Relaxed point defects in Sm4Ni2CaCdO12 (P-1)

Each is one defect in a periodic cell, named by the atoms that it adds and removes. Nearby atoms may have rearranged, and its site needn't be the most stable one. Unless it was free, the lattice is the bulk crystal's, which may come from another functional.

Ca in place of one Ni atom (Ca5Cd4Ni7O48Sm16, charge -1, atomic moments summing to 0.9 μB), loosely relaxed in r2SCAN:
80
Lattice="10.8143 0.0081 0.0078 -5.3795 5.7356 -7.7845 5.3781 5.7744 7.8169" pbc="T T T"
O -0.742 5.281 -6.12
Sm -2.906 6.104 -6.053
O 5.016 5.472 -5.988
Sm 2.767 6.1 -5.775
O 7.244 4.326 -4.709
O 6.466 7.406 -4.617
O 1.767 4.505 -4.202
O 1.151 7.643 -4.053
Ca -0.136 5.832 -4.013
Ca 5.595 5.602 -3.757
O 4.276 3.846 -3.727
O 3.643 6.958 -3.547
O -1.22 3.934 -3.362
O -1.647 6.964 -2.943
O 7.246 3.329 -2.269
Sm 5.109 2.473 -2.051
O 2.368 3.058 -2.056
Sm 2.708 5.39 -1.973
Sm 5.057 8.252 -1.978
O 2.367 8.802 -2.034
O 7.066 9.223 -1.988
Sm 0.064 2.575 -1.895
O 0.481 5.9 -1.771
Sm 0.06 8.274 -1.83
Sm 8.322 5.348 -1.732
O 6.158 6.206 -1.655
O 4.522 4.284 -0.743
O 4.47 10.043 -0.684
O 3.895 1.024 -0.53
O 3.866 6.797 -0.41
O 9.848 4.108 -0.328
O 9.87 9.849 -0.278
Cd 7.91 2.734 -0.239
O 9.237 1.003 -0.102
O 9.253 6.791 -0.148
Cd 7.893 8.531 -0.14
Ni -0.002 5.752 0.014
Ni 5.405 5.757 0.018
Ni -0.002 11.508 0.031
O 1.574 10.512 0.141
Cd 2.917 2.981 0.177
O 1.559 4.722 0.182
O 0.941 1.664 0.317
Cd 2.901 8.78 0.275
O 6.945 4.716 0.447
O 0.963 7.404 0.365
O 6.917 10.49 0.567
O 6.341 1.469 0.72
O 6.288 7.229 0.78
O 4.653 5.308 1.692
O 10.329 5.613 1.807
Sm 2.489 6.165 1.768
Sm 10.75 3.238 1.868
Sm 10.747 8.938 1.931
O 3.745 2.291 2.025
Sm 5.754 3.262 2.013
Sm 8.103 6.123 2.009
O 8.441 2.712 2.071
O 8.443 8.455 2.092
Sm 5.702 9.04 2.088
O 3.565 8.184 2.306
O 12.456 4.548 2.976
O 12.031 7.579 3.399
O 7.167 4.556 3.584
Ca 5.215 5.91 3.795
O 6.534 7.667 3.763
Ca 2.688 2.886 3.907
Ni 8.094 2.889 3.911
Ni 2.687 8.639 3.923
Ni 8.094 8.644 3.926
Ca 10.948 5.681 4.049
O 9.658 3.872 4.09
O 9.044 7.008 4.239
O 4.343 4.109 4.658
O 3.566 7.187 4.747
Sm 8.045 5.414 5.813
O 5.795 6.042 6.026
Sm 13.715 5.409 6.092
O 11.553 6.231 6.156
Ni 10.784 5.776 7.819

Sm in place of one O atom (Ca4Cd4Ni8O47Sm17, charge +5), loosely relaxed in r2SCAN:
80
Lattice="10.8143 0.0081 0.0078 -5.3795 5.7356 -7.7845 5.3781 5.7744 7.8169" pbc="T T T"
O 4.761 5.46 -6.109
Sm 2.584 6.006 -5.952
O -0.331 5.587 -5.896
Sm -2.643 5.707 -5.787
O 1.739 4.334 -4.729
O 6.868 7.548 -4.556
O 7.035 4.457 -4.115
O 1.384 7.443 -4.123
Ni 2.62 2.938 -3.949
Ni 8.048 2.935 -3.862
Ca 5.366 5.897 -3.936
Ni 2.83 8.566 -3.756
Ca 0.172 5.615 -3.698
Ni 8.14 8.518 -3.738
O -1.292 3.996 -3.625
O 4.113 4.018 -3.474
O -1.787 6.95 -3.341
O 3.762 7.148 -3.096
O 1.718 3.521 -2.408
Sm -0.38 2.526 -2.143
O 2.051 8.905 -2.115
O 7.566 8.993 -2.09
Sm 5.388 2.677 -1.985
O 7.689 2.989 -2.048
Sm -0.173 8.234 -2.007
Sm 8.13 5.377 -1.851
Sm 2.884 5.444 -1.761
O 5.907 6.01 -1.712
O 0.712 6.172 -1.588
Sm 5.338 8.291 -1.643
Cd 2.302 2.046 -1.051
O 9.854 10.112 -0.783
O 9.979 4.215 -0.564
O 9.348 1.09 -0.484
O 4.431 4.167 -0.453
O 9.292 6.784 -0.356
O 4.324 10.007 -0.244
O 3.871 6.83 -0.11
Cd 2.511 8.577 -0.052
Ni 0.033 0.042 -0.036
Ni 5.364 0.111 0.099
Cd 8.292 2.934 0.066
Ni 5.393 5.73 0.077
Ni 10.828 5.789 0.08
Cd 8.26 8.732 0.094
O 3.88 1.369 0.242
O 6.866 10.476 0.2
O 6.506 1.579 0.422
O 6.975 4.712 0.378
O 1.623 4.724 0.486
O 6.355 7.354 0.498
O 1.453 10.449 0.456
O 1.027 1.542 0.684
O 0.846 7.332 0.725
Sm 3.205 3.504 1.311
O 4.742 5.266 1.798
O 10.139 5.426 1.781
Sm 7.965 6.203 1.905
Sm 5.432 9.004 1.928
Sm 10.814 3.24 1.969
Sm 6.123 3.178 2.096
Sm 2.579 6.434 2.074
O 3.055 8.729 2.127
Sm 10.914 9.076 2.095
O 8.673 2.53 2.223
O 8.801 8.303 2.211
O 12.735 4.388 3.273
O 7.351 4.51 3.478
O 6.515 7.578 3.452
O 11.921 7.649 3.679
O 4.392 3.537 3.767
Ca 10.718 5.819 3.873
Ca 5.401 5.643 4.011
O 3.587 7.034 4.223
O 9.749 3.856 4.392
O 8.906 7.236 4.728
Sm 8.361 5.208 5.827
Sm 13.325 5.635 5.983
O 11.018 6.103 6.083
O 6.203 6.203 6.095

Sm in place of one O atom (Ca4Cd4Ni8O47Sm17, charge +6, atomic moments summing to 1 μB), loosely relaxed in r2SCAN:
80
Lattice="10.8143 0.0081 0.0078 -5.3795 5.7356 -7.7845 5.3781 5.7744 7.8169" pbc="T T T"
O 4.706 5.425 -6.142
O -0.212 5.618 -5.867
Sm 2.547 6.003 -5.947
Sm -2.489 5.55 -5.802
O 7.19 7.615 -5.041
O 1.746 4.337 -4.69
O 7.043 4.469 -4.109
O 1.373 7.464 -4.099
Ca 5.442 5.97 -4.007
Ni 2.631 2.944 -3.932
Ni 8.059 2.942 -3.858
Ni 2.838 8.57 -3.757
Ca 0.193 5.611 -3.65
Ni 8.101 8.522 -3.695
O -1.287 4.019 -3.639
O 4.149 4.037 -3.497
O -1.854 6.955 -3.254
O 3.799 7.151 -3.131
O 1.734 3.528 -2.383
Sm -0.375 2.526 -2.162
O 2.104 8.895 -2.096
O 7.458 8.957 -2.079
Sm 5.403 2.693 -1.97
O 7.706 2.989 -2.049
Sm -0.134 8.202 -2.024
Sm 2.944 5.436 -1.778
Sm 8.1 5.375 -1.802
O 5.872 6.018 -1.731
Sm 5.261 8.294 -1.567
O 0.769 6.177 -1.548
Cd 2.337 2.063 -1.038
O 9.847 10.102 -0.896
O 9.311 1.05 -0.54
O 10.01 4.205 -0.535
O 4.434 4.149 -0.431
O 9.323 6.796 -0.373
O 4.276 10.041 -0.153
O 3.861 6.824 -0.095
Cd 2.467 8.569 -0.023
Ni 5.364 0.112 0.109
Cd 8.325 2.911 0.054
Ni 5.391 5.722 0.08
Ni 10.84 5.798 0.103
Cd 8.276 8.729 0.065
O 6.851 10.465 0.196
O 3.851 1.35 0.283
O 6.512 1.584 0.359
O 6.988 4.711 0.361
O 6.351 7.346 0.501
O 1.426 10.46 0.465
O 0.81 1.562 0.577
O 1.6 4.706 0.563
O 0.836 7.33 0.771
Sm 3.199 3.479 1.384
O 4.779 5.27 1.813
O 10.1 5.47 1.789
Sm 7.917 6.214 1.927
Sm 10.779 3.349 1.995
Sm 5.484 8.987 1.95
Sm 6.153 3.166 2.052
Sm 2.595 6.432 2.09
O 3.081 8.736 2.132
Sm 10.888 9.072 2.139
O 8.658 2.531 2.212
O 8.771 8.306 2.208
O 12.718 4.447 3.388
O 7.33 4.498 3.502
O 6.51 7.569 3.497
O 4.334 3.416 3.606
O 11.939 7.651 3.702
Ca 10.686 5.868 3.879
Ca 5.375 5.598 4.042
O 3.601 7.043 4.216
O 9.765 3.858 4.375
O 8.911 7.259 4.744
Sm 8.37 5.219 5.843
Sm 13.248 5.63 5.95
O 10.946 6.082 6.092
O 6.22 6.228 6.112
Ni 5.355 5.779 7.747

Sm in place of one Cd atom (Ca4Cd3Ni8O48Sm17, charge +1), loosely relaxed in r2SCAN:
80
Lattice="10.8143 0.0081 0.0078 -5.3795 5.7356 -7.7845 5.3781 5.7744 7.8169" pbc="T T T"
O -0.561 5.494 -6.039
O 4.839 5.507 -6.023
Sm 2.627 6.113 -5.873
Sm -2.764 6.053 -5.799
O 7.19 4.45 -4.359
O 1.803 4.476 -4.391
O 6.62 7.6 -4.263
O 1.198 7.6 -4.223
Ca 0.014 5.748 -3.884
Ca 5.424 5.751 -3.88
Ni -2.674 8.611 -3.868
Ni 2.717 8.622 -3.863
O -1.169 3.893 -3.54
O 4.236 3.892 -3.515
O -1.772 7.019 -3.367
O 3.658 7.051 -3.409
O 2.088 3.146 -2.144
O 7.563 3.127 -2.123
O 2.12 8.864 -2.098
O 7.522 8.874 -2.103
Sm -0.167 2.484 -1.991
Sm 5.375 2.505 -2.016
Sm 2.795 5.444 -1.981
Sm 8.219 5.383 -1.885
Sm -0.105 8.244 -1.919
Sm 5.309 8.247 -1.921
O 0.593 5.998 -1.729
O 6.012 6.001 -1.737
O 4.503 4.163 -0.52
O 9.903 4.16 -0.486
O 4.497 9.916 -0.483
O 9.913 9.927 -0.459
O 3.89 1.014 -0.412
O 9.277 1.02 -0.393
O 3.859 6.761 -0.386
O 9.274 6.768 -0.346
Ni 0.005 0.004 0.002
Sm 2.712 2.879 0.016
Cd 8.111 2.881 0.007
Ni 5.405 5.752 0.011
Ni 10.809 5.761 0.037
Cd 2.703 8.633 0.027
Cd 8.107 8.634 0.023
O 1.52 4.741 0.422
O 6.946 4.743 0.419
O 1.548 10.506 0.432
O 6.95 10.504 0.402
O 0.909 1.597 0.518
O 6.324 1.6 0.51
O 0.909 7.35 0.534
O 6.306 7.344 0.524
O 4.791 5.486 1.763
O 10.211 5.506 1.785
Sm 8.01 6.158 1.948
Sm 5.589 3.27 2.004
Sm 10.848 3.252 2.035
Sm 2.599 6.164 1.959
Sm 5.519 9.025 1.972
Sm 10.902 9.028 1.976
O 8.652 2.641 2.142
O 3.296 8.401 2.149
O 3.342 2.604 2.165
O 8.688 8.402 2.153
O 7.194 4.49 3.449
O 12.598 4.475 3.424
O 6.556 7.639 3.535
O 11.965 7.646 3.554
Ca 5.391 5.766 3.913
Ca 10.805 5.766 3.919
Ni 2.691 8.644 3.912
Ni 8.084 8.656 3.914
O 4.228 3.895 4.31
O 9.636 3.893 4.282
O 3.592 7.042 4.388
O 9.005 7.058 4.403
Sm 8.183 5.368 5.872
Sm 13.592 5.378 5.895
O 5.989 6.034 6.063
O 11.39 6.029 6.054
Ni 10.795 5.776 7.804

Sm in place of one Ni atom (Ca4Cd4Ni7O48Sm17, charge -1), loosely relaxed in r2SCAN:
80
Lattice="10.8143 0.0081 0.0078 -5.3795 5.7356 -7.7845 5.3781 5.7744 7.8169" pbc="T T T"
O -0.299 5.562 -5.956
O 4.408 5.159 -5.864
Sm 2.394 6.119 -5.916
Sm -2.584 6.135 -5.744
O 1.794 4.352 -4.591
O 1.199 7.581 -4.317
O 7.172 4.525 -4.218
O 6.586 7.603 -4.077
Ca 5.253 5.837 -3.987
Ni -2.687 2.867 -3.891
O -1.142 3.877 -3.757
Ca 0.171 5.622 -3.712
O -1.724 6.985 -3.532
O 4.206 3.908 -3.325
O 3.587 7.132 -3.14
O 1.911 3.324 -2.224
O 1.937 9.079 -2.188
Sm -0.26 2.532 -2.132
O 7.672 3.18 -2.093
Sm -0.227 8.202 -2.09
O 7.589 8.77 -2.082
Sm 8.042 5.456 -1.958
Sm 5.438 2.542 -1.869
Sm 5.381 8.274 -1.876
Sm 2.955 5.362 -1.797
O 5.756 5.934 -1.788
O 0.814 6.161 -1.63
O 9.725 9.833 -0.9
O 9.915 4.305 -0.766
O 9.074 1.207 -0.692
O 9.314 6.807 -0.48
O 4.466 4.113 -0.307
O 4.514 9.835 -0.308
O 3.81 0.972 -0.159
O 3.827 6.742 -0.157
Cd 2.566 2.816 -0.149
Cd 2.528 8.502 -0.113
Ni 5.405 0.004 0.003
Ni 0.001 5.757 0.016
Ni 5.408 5.76 0.018
Sm 0.001 11.506 0.031
Cd 8.285 3.021 0.155
O 6.988 4.779 0.193
Cd 8.25 8.704 0.182
O 6.997 10.543 0.197
O 6.294 1.684 0.346
O 6.349 7.406 0.344
O 1.502 4.714 0.517
O 1.733 10.306 0.747
O 0.9 7.215 0.809
O 1.085 1.689 0.927
O 10.002 5.36 1.668
O 5.06 5.585 1.824
Sm 7.861 6.156 1.836
Sm 5.432 3.246 1.916
Sm 5.379 8.979 1.909
Sm 2.776 6.061 1.995
O 3.223 2.75 2.116
Sm 11.042 3.318 2.126
O 3.148 8.336 2.135
O 8.878 2.441 2.228
Sm 11.072 8.99 2.176
O 8.901 8.197 2.258
O 7.228 4.387 3.179
O 6.61 7.61 3.361
O 12.539 4.535 3.569
Ca 10.646 5.894 3.749
O 11.96 7.64 3.8
Ni 2.69 2.888 3.906
Ni 8.097 2.891 3.911
Ni 8.096 8.647 3.925
Ca 5.561 5.683 4.023
O 4.231 3.914 4.11
O 3.644 6.992 4.264
O 9.617 3.937 4.355
O 9.023 7.169 4.624
Sm 13.394 5.384 5.785
Sm 8.423 5.4 5.947
O 6.406 6.361 5.901
O 11.108 5.957 5.995

Cd in place of one O atom (Ca4Cd5Ni8O47Sm16, charge +2), loosely relaxed in r2SCAN:
80
Lattice="10.8143 0.0081 0.0078 -5.3795 5.7356 -7.7845 5.3781 5.7744 7.8169" pbc="T T T"
Ni 0.138 5.733 -7.766
O 4.811 5.589 -6.034
O -0.27 5.63 -5.942
Sm 2.538 6.113 -5.833
Sm -2.551 6.183 -5.764
O 1.856 4.365 -4.508
O 7.24 4.527 -4.296
O 6.567 7.673 -4.29
O 1.181 7.576 -4.229
Ca 5.387 5.851 -3.924
Ni 2.678 8.628 -3.839
O -1.093 3.793 -3.737
Ca 0.169 5.605 -3.647
O 4.27 3.887 -3.496
O -1.676 6.882 -3.478
O 3.617 7.105 -3.231
O 2.012 3.248 -2.17
Sm -0.117 2.45 -2.122
O 7.696 3.07 -2.117
O 7.408 8.872 -2.062
O 1.991 9.001 -2.124
Sm 8.116 5.384 -2.01
Sm -0.22 8.22 -2.041
Sm 5.437 2.458 -1.943
Sm 2.969 5.329 -1.914
O 5.798 5.908 -1.767
Sm 5.17 8.147 -1.675
O 0.888 6.185 -1.541
O 9.977 4.243 -0.855
O 9.311 6.794 -0.556
O 9.484 1.167 -0.37
O 4.48 4.081 -0.409
O 10 9.906 -0.413
O 4.506 9.886 -0.258
O 3.986 1.055 -0.217
O 3.762 6.68 -0.182
Cd 2.397 8.454 -0.061
Ni 0.123 0.02 0.024
Cd 2.649 2.899 -0.046
Ni 5.365 5.681 0.009
Ni 10.758 5.708 0.027
Cd 8.281 3.002 0.054
Cd 8.208 8.594 0.13
O 6.919 4.695 0.199
O 7.087 10.499 0.335
O 6.488 1.6 0.359
O 6.255 7.365 0.413
O 1.628 10.498 0.505
O 1.109 1.49 0.553
O 1.39 4.658 0.71
O 0.74 7.16 0.956
O 9.741 5.123 1.497
Sm 10.834 3.023 1.809
O 5.019 5.47 1.819
Sm 7.628 6.065 1.845
Sm 5.505 3.114 1.874
Sm 2.777 6.102 1.984
Sm 5.413 9.05 1.967
Sm 11.053 9.242 2.002
O 3.155 8.373 2.069
O 8.68 2.535 2.205
O 3.253 2.797 2.165
O 8.879 8.139 2.244
Ca 10.293 6.527 3.04
O 7.113 4.349 3.268
O 6.565 7.586 3.499
O 11.941 7.704 3.683
Ni 13.453 2.916 3.942
Ni 2.7 8.617 3.891
Ni 8.114 8.616 3.945
Ca 5.466 5.637 4.027
Cd 11.643 4.552 4.336
O 3.572 6.95 4.287
O 4.031 4.037 4.404
O 9.572 4.009 4.457
O 8.979 7.128 4.69
O 11.396 5.954 5.994
Sm 8.325 5.408 6.058
O 6.082 6.031 6.101
Sm 13.761 5.48 6.152

Cd in place of one O atom (Ca4Cd5Ni8O47Sm16, charge +4), loosely relaxed in r2SCAN:
80
Lattice="10.8143 0.0081 0.0078 -5.3795 5.7356 -7.7845 5.3781 5.7744 7.8169" pbc="T T T"
O -0.246 5.618 -5.964
O 4.856 5.719 -6.014
Sm -2.493 6.066 -5.926
Sm 2.554 6.092 -5.788
O 1.846 4.408 -4.382
O 7.261 4.543 -4.349
O 6.49 8.02 -4.309
O 1.141 7.583 -4.125
Ca 5.515 5.943 -3.931
Ni -2.614 8.493 -3.813
Ni 2.659 8.627 -3.826
Ca 0.109 5.655 -3.671
O -1.124 3.848 -3.612
O 4.324 3.894 -3.588
O -1.816 6.924 -3.458
O 3.657 7.091 -3.358
O 7.566 3.069 -2.169
Sm -0.004 2.463 -2.112
O 2.163 3.166 -2.096
O 7.431 8.914 -2.12
Sm 5.337 2.423 -1.98
Sm 2.983 5.323 -2.013
O 2.134 8.905 -2.039
Sm 8.107 5.301 -1.947
Sm -0.054 8.219 -1.898
O 5.843 5.954 -1.77
Sm 5.087 8.149 -1.662
O 0.868 6.051 -1.54
O 10.013 4.105 -0.689
O 9.342 6.735 -0.6
O 4.493 4.105 -0.469
O 3.991 1.03 -0.288
O 9.505 1.215 -0.344
O 4.493 9.905 -0.277
O 9.966 9.915 -0.344
O 3.754 6.679 -0.233
Cd 8.142 2.921 -0.068
Ni 0.119 0.044 0.018
Ni 5.366 5.686 -0.001
Ni 5.522 11.483 0.022
Cd 2.695 3.005 0.098
Ni 10.752 5.675 0.069
Cd 2.5 8.547 0.051
Cd 8.178 8.521 0.051
O 6.923 4.711 0.223
O 6.475 1.544 0.366
O 6.239 7.363 0.439
O 7.091 10.469 0.355
O 1.165 1.507 0.482
O 1.596 10.507 0.475
O 0.716 7.239 0.862
O 1.348 4.67 0.963
O 9.684 5.138 1.517
Sm 10.616 2.963 1.622
O 4.986 5.436 1.803
Sm 5.609 3.115 1.918
Sm 7.603 6.052 1.912
Sm 2.798 6.221 1.954
Sm 5.522 9.066 1.99
Sm 10.954 9.302 1.999
O 8.439 2.602 2.145
O 3.289 8.448 2.103
O 3.364 2.637 2.235
O 8.815 8.169 2.201
Ca 10.335 6.574 2.94
O 7.073 4.386 3.417
O 6.558 7.598 3.555
O 12.006 7.68 3.568
Ni 2.707 8.636 3.891
Ni 8.135 8.613 3.944
Ca 5.368 5.65 4.001
Cd 11.554 4.479 4.341
O 3.553 6.961 4.316
O 4.109 3.884 4.425
O 9.516 4.017 4.418
O 8.998 7.089 4.581
O 11.443 5.943 5.948
Sm 8.27 5.42 5.98
O 6.006 5.967 6.075
Sm 13.763 5.488 6.188

Cd in place of one O atom (Ca4Cd5Ni8O47Sm16, charge +3, atomic moments summing to 0.9 μB), loosely relaxed in r2SCAN:
80
Lattice="10.8143 0.0081 0.0078 -5.3795 5.7356 -7.7845 5.3781 5.7744 7.8169" pbc="T T T"
O -0.252 5.617 -5.961
O 4.849 5.711 -6.016
Sm -2.498 6.125 -5.859
Sm 2.55 6.105 -5.798
O 1.86 4.403 -4.396
O 7.261 4.535 -4.348
O 6.452 8.001 -4.313
O 1.146 7.577 -4.146
Ca 5.512 5.941 -3.932
Ni 2.655 8.627 -3.825
Ni 8.162 8.552 -3.807
Ca 0.115 5.639 -3.666
O -1.1 3.807 -3.638
O 4.329 3.894 -3.584
O -1.757 6.849 -3.446
O 3.647 7.089 -3.344
O 7.581 3.071 -2.174
Sm -0.01 2.453 -2.103
O 2.155 3.168 -2.104
O 2.083 8.916 -2.055
O 7.397 8.922 -2.09
Sm 5.352 2.434 -1.977
Sm 2.979 5.325 -2.001
Sm 8.137 5.323 -1.981
Sm -0.125 8.199 -1.955
O 5.853 5.953 -1.773
Sm 5.105 8.149 -1.664
O 0.869 6.053 -1.536
O 10.006 4.117 -0.706
O 9.334 6.743 -0.575
O 4.493 4.107 -0.48
O 9.504 1.202 -0.357
O 3.995 1.033 -0.277
O 4.5 9.898 -0.271
O 9.986 9.902 -0.338
O 3.754 6.674 -0.232
Cd 8.152 2.924 -0.068
Ni 0.128 0.043 0.02
Ni 5.37 5.684 -0.005
Cd 2.473 8.529 0.027
Ni 5.523 11.486 0.027
Cd 2.692 3.008 0.089
Ni 10.751 5.677 0.07
Cd 8.179 8.531 0.061
O 6.922 4.704 0.228
O 6.471 1.555 0.37
O 6.237 7.365 0.439
O 7.095 10.476 0.362
O 1.16 1.515 0.475
O 1.616 10.518 0.491
O 1.348 4.674 0.931
O 0.721 7.219 0.885
O 9.694 5.137 1.522
Sm 10.634 2.962 1.627
O 4.994 5.445 1.802
Sm 5.587 3.114 1.916
Sm 7.609 6.05 1.903
Sm 2.801 6.202 1.949
Sm 5.498 9.059 1.988
Sm 10.974 9.3 1.99
O 8.467 2.6 2.149
O 3.27 8.425 2.089
O 3.355 2.69 2.212
O 8.828 8.166 2.204
Ca 10.328 6.57 2.954
O 7.075 4.381 3.395
O 6.565 7.603 3.548
O 11.999 7.679 3.58
Ni 2.71 8.625 3.884
Ni 8.143 8.614 3.942
Ca 5.389 5.654 4.003
Cd 11.552 4.483 4.33
O 3.55 6.95 4.306
O 9.509 4.017 4.447
O 4.085 3.957 4.457
O 8.998 7.09 4.598
Sm 8.275 5.412 6.007
O 11.444 5.943 5.957
O 6.021 5.971 6.077
Sm 13.78 5.468 6.184

Cd in place of one Sm atom (Ca4Cd5Ni8O48Sm15, charge -1), relaxed in r2SCAN:
80
Lattice="10.8143 0.0081 0.0078 -5.3795 5.7356 -7.7845 5.3781 5.7744 7.8169" pbc="T T T"
O -0.517 5.494 -6.068
O 4.807 5.529 -6.028
Cd -2.68 5.969 -5.848
Sm 2.606 6.124 -5.815
O 7.222 4.455 -4.379
O 1.769 4.467 -4.321
O 1.185 7.608 -4.252
O 6.492 7.731 -4.107
Ca -0.085 5.792 -3.913
Ca 5.482 5.778 -3.923
Ni 8.106 8.619 -3.822
O -1.155 3.884 -3.493
O 4.248 3.908 -3.524
O 3.622 7.023 -3.378
O -1.81 7.076 -3.193
O 2.16 3.059 -2.099
O 7.52 3.124 -2.126
O 2.116 8.9 -2.095
O 7.464 8.97 -2.087
Sm 5.296 2.513 -1.973
Sm -0.086 2.491 -1.922
Sm 2.791 5.324 -1.899
Sm 8.193 5.359 -1.864
Sm -0.086 8.237 -1.897
Sm 5.271 8.229 -1.949
O 0.571 5.979 -1.757
O 5.972 5.975 -1.732
O 3.976 1.063 -0.535
O 4.474 4.132 -0.462
O 9.877 4.175 -0.472
O 4.509 9.959 -0.535
O 9.231 0.997 -0.38
O 3.831 6.753 -0.354
O 9.934 9.889 -0.42
O 9.252 6.751 -0.294
Ni 10.798 0.033 0.01
Cd 8.105 2.87 0.024
Ni 0.003 5.742 0.012
Ni 5.384 5.739 0.027
Cd 8.09 8.633 0
Cd 2.734 8.7 0.046
Cd 2.71 2.761 0.098
O 0.76 1.708 0.369
O 1.563 4.72 0.353
O 6.943 4.745 0.412
O 1.553 10.575 0.44
O 6.342 1.6 0.545
O 6.302 7.343 0.535
O 0.914 7.378 0.478
O 6.955 10.491 0.453
O 4.773 5.474 1.773
O 10.269 5.509 1.789
Sm 8.048 6.146 1.941
Sm 2.58 6.167 1.891
Sm 5.471 3.239 1.986
Sm 10.944 3.257 1.979
Sm 5.551 9.037 1.999
Sm 10.916 9.062 1.959
O 8.686 8.421 2.141
O 3.287 2.434 2.224
O 8.721 2.634 2.159
O 3.344 8.385 2.154
O 7.175 4.479 3.405
O 12.645 4.49 3.365
O 6.587 7.615 3.543
O 11.989 7.641 3.493
Ni 8.093 2.896 3.916
Ca 5.387 5.765 3.892
Ca 10.849 5.751 3.94
Ni 2.705 8.645 3.913
Ni 8.104 8.642 3.924
O 4.239 3.873 4.297
O 9.598 3.938 4.307
O 9.039 7.043 4.352
O 3.621 7.057 4.411
Sm 8.171 5.424 5.878
Sm 13.643 5.401 5.886
O 5.936 5.994 6.045
O 11.48 6.068 6.053
Ni 10.825 5.794 7.79

Cd in place of one Ni atom (Ca4Cd5Ni7O48Sm16, charge -2), loosely relaxed in r2SCAN:
80
Lattice="10.8143 0.0081 0.0078 -5.3795 5.7356 -7.7845 5.3781 5.7744 7.8169" pbc="T T T"
O -0.776 5.276 -6.129
O 4.993 5.445 -5.99
Sm -2.943 6.143 -6
Sm 2.77 6.112 -5.785
O 7.235 4.326 -4.699
O 6.415 7.419 -4.582
O 1.776 4.507 -4.212
O 1.156 7.633 -4.061
Ca -0.139 5.826 -4.022
Ca 5.585 5.607 -3.759
O 4.282 3.833 -3.73
O 3.63 6.952 -3.543
O -1.215 3.929 -3.367
O -1.66 6.939 -2.985
O 7.253 3.328 -2.264
O 2.361 3.071 -2.06
Sm 5.118 2.473 -2.046
Sm 2.695 5.407 -1.962
Sm 5.091 8.247 -2.009
O 2.348 8.797 -2.034
O 7.08 9.219 -1.959
Sm 0.058 2.581 -1.883
Sm 0.02 8.253 -1.865
Sm 8.337 5.359 -1.75
O 0.485 5.88 -1.778
O 6.168 6.197 -1.651
O 4.521 4.291 -0.756
O 4.486 10.034 -0.699
O 3.902 1.024 -0.558
O 3.88 6.81 -0.424
O 9.845 4.109 -0.32
O 9.886 9.842 -0.292
Cd 7.907 2.729 -0.23
O 9.251 6.791 -0.158
O 9.225 0.984 -0.125
Cd 7.899 8.534 -0.122
Ni -0.002 5.753 0.014
Ni 5.405 5.757 0.018
Ni -0.002 11.508 0.032
Ni 5.405 11.511 0.034
Cd 2.911 2.98 0.158
O 1.559 4.723 0.192
O 1.587 10.53 0.166
O 0.926 1.672 0.332
Cd 2.904 8.784 0.266
O 0.965 7.404 0.355
O 6.931 4.704 0.46
O 6.909 10.49 0.594
O 6.325 1.479 0.735
O 6.29 7.222 0.794
O 4.643 5.317 1.688
O 10.324 5.632 1.813
Sm 2.473 6.155 1.784
Sm 10.788 3.26 1.902
Sm 10.754 8.932 1.92
O 3.731 2.294 1.995
Sm 5.722 3.268 2.044
Sm 8.117 6.104 2
O 8.46 2.717 2.072
O 8.45 8.441 2.096
Sm 5.692 9.042 2.082
O 3.558 8.185 2.302
O 12.469 4.573 3.017
O 12.027 7.584 3.405
O 7.179 4.562 3.58
Ca 5.225 5.904 3.799
O 6.528 7.68 3.766
Cd 2.688 2.886 3.906
Ni 8.094 2.89 3.911
Ni 2.688 8.64 3.924
Ni 8.094 8.643 3.926
O 9.653 3.881 4.098
Ca 10.951 5.686 4.056
O 9.035 7.005 4.249
O 4.393 4.096 4.624
O 3.575 7.188 4.738
Sm 8.04 5.401 5.823
Sm 13.753 5.369 6.041
O 5.819 6.069 6.03
O 11.585 6.237 6.165

Cd in place of one Ni atom (Ca4Cd5Ni7O48Sm16, charge -1, atomic moments summing to 0.9 μB), loosely relaxed in r2SCAN:
80
Lattice="10.8143 0.0081 0.0078 -5.3795 5.7356 -7.7845 5.3781 5.7744 7.8169" pbc="T T T"
O -0.763 5.265 -6.131
Sm -2.913 6.116 -6.055
O 5.042 5.496 -5.975
Sm 2.78 6.099 -5.777
O 7.247 4.323 -4.716
O 6.503 7.433 -4.565
O 1.764 4.51 -4.201
Ca -0.155 5.848 -4.028
O 1.151 7.641 -4.043
Ni 2.715 8.624 -3.874
O 4.279 3.845 -3.737
Ca 5.61 5.595 -3.742
O 3.652 6.957 -3.552
O -1.223 3.944 -3.361
O -1.677 7.014 -2.962
O 7.24 3.347 -2.274
Sm 5.102 2.473 -2.051
O 2.364 3.065 -2.058
Sm 2.683 5.406 -1.971
Sm 5.068 8.251 -1.989
O 2.366 8.8 -2.033
O 7.063 9.236 -1.977
Sm 0.054 2.567 -1.89
O 0.449 5.911 -1.783
Sm 0.059 8.271 -1.83
Sm 8.336 5.357 -1.726
O 6.176 6.216 -1.644
O 4.52 4.299 -0.77
O 4.475 10.049 -0.704
O 3.893 1.024 -0.542
O 3.869 6.805 -0.408
O 9.847 4.106 -0.319
O 9.869 9.848 -0.272
Cd 7.892 2.724 -0.245
O 9.236 1.003 -0.101
O 9.249 6.785 -0.135
Cd 7.885 8.521 -0.138
Ni -0.002 5.753 0.014
Ni 5.405 5.756 0.018
Ni 5.405 11.511 0.035
O 1.574 10.511 0.138
Cd 2.925 2.992 0.175
O 1.561 4.728 0.171
O 0.941 1.665 0.309
Cd 2.918 8.79 0.281
O 6.942 4.708 0.445
O 0.963 7.407 0.356
O 6.918 10.489 0.579
O 6.335 1.464 0.742
O 6.291 7.213 0.807
O 4.635 5.297 1.681
O 10.362 5.603 1.82
Sm 2.475 6.157 1.763
Sm 10.752 3.243 1.867
Sm 10.756 8.947 1.926
O 3.747 2.278 2.014
Sm 5.743 3.261 2.025
Sm 8.128 6.107 2.007
O 8.444 2.714 2.071
O 8.447 8.448 2.095
Sm 5.708 9.04 2.088
O 3.571 8.166 2.311
O 12.488 4.5 2.999
O 12.034 7.57 3.398
O 7.159 4.556 3.59
Ca 5.2 5.918 3.779
O 6.531 7.668 3.774
Cd 2.688 2.885 3.907
Ni 2.687 8.64 3.923
Ni 8.094 8.644 3.927
O 9.66 3.873 4.08
Ca 10.966 5.666 4.065
O 9.046 7.003 4.238
O 4.306 4.081 4.603
O 3.563 7.19 4.754
Sm 8.031 5.414 5.815
O 5.769 6.018 6.012
Sm 13.723 5.398 6.092
O 11.574 6.248 6.168
Ni 5.377 5.772 7.815
